Relaxed structures from a DFT study of atomic Cl on the Mo(110) surface; 1.8 Cl atoms/nm²

They can include metastable forms, forms that only their symmetry keeps from distorting, and reference structures, such as a clean host or a free molecule. Many lattices were held, and may come from another functional. Learned potentials proposed many of the starting structures, and made any amorphous part.

A slab (1 Cl and 48 Mo atoms), relaxed in rev-vdW-DF2 with the first 16 atoms held:
49
Lattice="7.7127 0 0 -2.5709 7.2716 0 0 0 24.6" pbc="T T F"
Mo 0 0 5.5
Mo 2.571 0.909 5.5
Mo 5.142 1.818 5.5
Mo 0 2.727 5.5
Mo 2.571 3.636 5.5
Mo 5.142 4.545 5.5
Mo 0 5.454 5.5
Mo 2.571 6.363 5.5
Mo 3.856 0 7.727
Mo 6.427 0.909 7.727
Mo 1.286 1.818 7.727
Mo 3.856 2.727 7.727
Mo -1.286 3.636 7.727
Mo 1.286 4.545 7.727
Mo 3.856 5.454 7.727
Mo -1.286 6.363 7.727
Mo 0.001 0.001 9.957
Mo 2.57 0.907 9.959
Mo 5.141 1.819 9.954
Mo -0.001 2.726 9.959
Mo 2.573 3.639 9.959
Mo 5.142 4.546 9.959
Mo 0.001 5.452 9.954
Mo 2.572 6.363 9.959
Mo 3.858 0.002 12.18
Mo 6.427 0.909 12.191
Mo 1.288 1.821 12.184
Mo 3.857 2.728 12.191
Mo -1.284 3.637 12.18
Mo 1.287 4.545 12.191
Mo 3.854 5.451 12.192
Mo -1.285 6.362 12.191
Mo 0.002 0.002 14.418
Mo 2.576 0.913 14.433
Mo 5.148 1.803 14.405
Mo 0.004 2.732 14.433
Mo 2.573 3.638 14.443
Mo 5.136 4.536 14.443
Mo -0.015 5.454 14.405
Mo 2.565 6.354 14.443
Mo 3.846 0.018 16.545
Mo 1.241 1.754 16.55
Mo -1.265 3.631 16.545
Mo 6.404 0.915 16.566
Mo 3.845 2.701 16.602
Mo 1.265 4.525 16.601
Mo 3.9 5.515 16.589
Mo -1.272 6.342 16.565
Cl 2.968 4.198 18.487

A slab (1 Cl and 48 Mo atoms), relaxed in rev-vdW-DF2 with the first 16 atoms held:
49
Lattice="7.7127 0 0 -2.5709 7.2716 0 0 0 24.6" pbc="T T F"
Mo 0 0 5.5
Mo 2.571 0.909 5.5
Mo 5.142 1.818 5.5
Mo 0 2.727 5.5
Mo 2.571 3.636 5.5
Mo 5.142 4.545 5.5
Mo 0 5.454 5.5
Mo 2.571 6.363 5.5
Mo 3.856 0 7.727
Mo 6.427 0.909 7.727
Mo 1.286 1.818 7.727
Mo 3.856 2.727 7.727
Mo -1.286 3.636 7.727
Mo 1.286 4.545 7.727
Mo 3.856 5.454 7.727
Mo -1.286 6.363 7.727
Mo 0.001 0.005 9.956
Mo 2.578 0.908 9.959
Mo 5.147 1.812 9.96
Mo 0.005 2.725 9.952
Mo 2.57 3.635 9.956
Mo 5.144 4.538 9.958
Mo 0.008 5.454 9.96
Mo 2.579 6.359 9.955
Mo -1.33 6.317 12.129
Mo 3.857 0.012 12.185
Mo 6.42 0.92 12.203
Mo 1.282 1.834 12.193
Mo 3.883 2.779 12.178
Mo -1.28 3.64 12.177
Mo 1.283 4.539 12.2
Mo 3.849 5.466 12.167
Cl 2.416 0.616 14.045
Mo 5.137 1.836 14.408
Mo 2.564 3.636 14.428
Mo 5.151 4.536 14.418
Mo -0.03 5.453 14.449
Mo 2.648 6.31 14.398
Mo -0.05 2.741 14.49
Mo -2.546 7.269 14.479
Mo 3.731 0.04 16.454
Mo 3.769 2.771 16.521
Mo 6.338 0.944 16.642
Mo 1.143 1.871 16.614
Mo 6.336 3.707 16.603
Mo 1.194 4.571 16.648
Mo 3.772 5.496 16.64
Mo -1.406 6.375 16.682
Mo 2.352 6.509 18.321

A slab (1 Cl and 48 Mo atoms), relaxed in rev-vdW-DF2 with the first 16 atoms held:
49
Lattice="7.7127 0 0 -2.5709 7.2716 0 0 0 24.6" pbc="T T F"
Mo 0 0 5.5
Mo 2.571 0.909 5.5
Mo 5.142 1.818 5.5
Mo 0 2.727 5.5
Mo 2.571 3.636 5.5
Mo 5.142 4.545 5.5
Mo 0 5.454 5.5
Mo 2.571 6.363 5.5
Mo 3.856 0 7.727
Mo 6.427 0.909 7.727
Mo 1.286 1.818 7.727
Mo 3.856 2.727 7.727
Mo -1.286 3.636 7.727
Mo 1.286 4.545 7.727
Mo 3.856 5.454 7.727
Mo -1.286 6.363 7.727
Mo -0.002 2.724 9.944
Mo 0.001 0.005 9.964
Mo 2.571 0.908 9.964
Mo 5.146 1.82 9.964
Mo 2.568 3.635 9.956
Mo 5.141 4.545 9.964
Mo 0 5.451 9.956
Mo 2.572 6.364 9.953
Mo 6.432 0.916 12.187
Mo 1.294 1.82 12.194
Mo 3.868 2.716 12.188
Mo -1.286 3.645 12.194
Mo 1.283 4.541 12.176
Mo 3.853 5.447 12.176
Mo -1.299 6.371 12.188
Mo 1.28 7.266 12.176
Mo 2.553 0.921 14.386
Mo 5.131 1.825 14.433
Mo -0.015 2.706 14.443
Mo 2.58 3.635 14.428
Mo 5.159 4.532 14.386
Mo -0.004 5.462 14.427
Mo 2.581 6.377 14.363
Mo -2.561 7.263 14.433
Mo 3.806 2.704 16.539
Mo -1.291 6.308 16.54
Mo 3.932 0.017 16.563
Mo 1.299 1.866 16.573
Mo -1.245 3.666 16.572
Mo 1.3 4.565 16.552
Mo 3.848 5.53 16.562
Mo 3.045 7.03 18.169
Cl 7.067 1.817 18.267
